Relaxed structures from a DFT study of the aqueous cleavage of the Si-H bond of Si(OSiH3)3-H (a cluster model of silicon's native oxide) by HO2⁻ (keeping its O-O bond); 3 further explicit waters

They can include metastable forms and fragments. Learned potentials proposed many of the starting structures.

The reactants' complex (17 H, 8 O and 4 Si atoms, charge -1, singlet), relaxed in B3LYP-D4 in a continuum of water:
29
pbc="F F F"
Si 1.724 2.231 1.04
O 1.102 0.905 1.799
Si 0.944 -0.702 1.912
O 2.101 -1.488 1.092
Si 2.894 -1.904 -0.291
O -0.535 -1.115 1.331
Si -1.305 -2.422 0.654
H 1.031 -1.089 3.323
O -2.087 1.221 0.642
O -1.827 1.192 -0.797
O -1.653 3.718 -1.477
O 0.582 0.299 -1.44
O -3.593 -0.443 -1.809
H 0.686 2.877 0.21
H 2.164 3.175 2.094
H 2.886 1.847 0.207
H 1.933 -2.448 -1.279
H 3.595 -0.729 -0.854
H 3.881 -2.95 0.065
H -1.13 -2.39 -0.815
H -2.738 -2.325 1.003
H -0.721 -3.67 1.2
H -1.537 0.484 0.971
H -0.322 0.625 -1.148
H -1.713 2.746 -1.206
H -0.781 4.003 -1.167
H 0.415 -0.592 -1.778
H -2.899 0.181 -1.414
H -3.097 -1.233 -2.067

The products' complex (17 H, 8 O and 4 Si atoms, charge -1, singlet), relaxed in B3LYP-D4 in a continuum of water:
29
pbc="F F F"
Si -1.363 -0.167 3.033
O -0.608 0.977 2.112
Si 0.012 1.134 0.618
O -0.207 2.668 0.133
Si 0.626 3.999 -0.371
O 1.613 0.858 0.643
Si 2.689 -0.353 0.959
H 1.348 0.833 -2.697
O -0.788 0.198 -0.471
O -0.469 -1.128 0.14
O -2.77 -2.336 -0.124
O 0.595 -2.192 -2.007
O -2.037 -2.776 -2.803
H -0.491 -1.343 3.252
H -2.641 -0.582 2.411
H -1.648 0.475 4.339
H 1.384 3.689 -1.606
H -0.363 5.067 -0.642
H 1.565 4.439 0.689
H 2.907 -1.178 -0.25
H 3.966 0.293 1.345
H 2.207 -1.201 2.073
H 2.078 0.619 -2.703
H -1.084 -2.58 -2.656
H -3.464 -1.692 0.077
H 0.239 -1.785 -1.152
H 1.028 -1.457 -2.466
H -1.898 -1.845 0.034
H -2.426 -2.635 -1.911

An intermediate (17 H, 8 O and 4 Si atoms, charge -1, singlet), relaxed in B3LYP-D4 in a continuum of water:
29
pbc="F F F"
Si 1.38 -1.731 2.079
O 1.012 -0.468 1.102
Si 0.157 -0.426 -0.448
O -0.156 -2.062 -0.411
Si -1.013 -3.27 -1.102
O -1.1 0.506 0.173
Si -1.559 0.922 1.697
H 1.365 0.115 -1.123
O -1.974 -0.43 -2.194
O -0.541 -0.177 -2.117
O -0.304 2.475 -2.624
O 0.647 3.636 -0.243
O 2.285 1.93 1.304
H 2.127 -1.186 3.242
H 2.247 -2.73 1.401
H 0.175 -2.43 2.593
H -0.461 -4.55 -0.587
H -0.894 -3.271 -2.58
H -2.446 -3.194 -0.725
H -0.593 1.841 2.341
H -1.738 -0.273 2.558
H -2.865 1.616 1.574
H -2.295 0.062 -1.409
H -0.378 1.493 -2.492
H 0.329 2.582 -3.349
H 0.359 3.174 -1.06
H 1.212 2.997 0.243
H 1.871 1.031 1.274
H 3.15 1.817 0.882
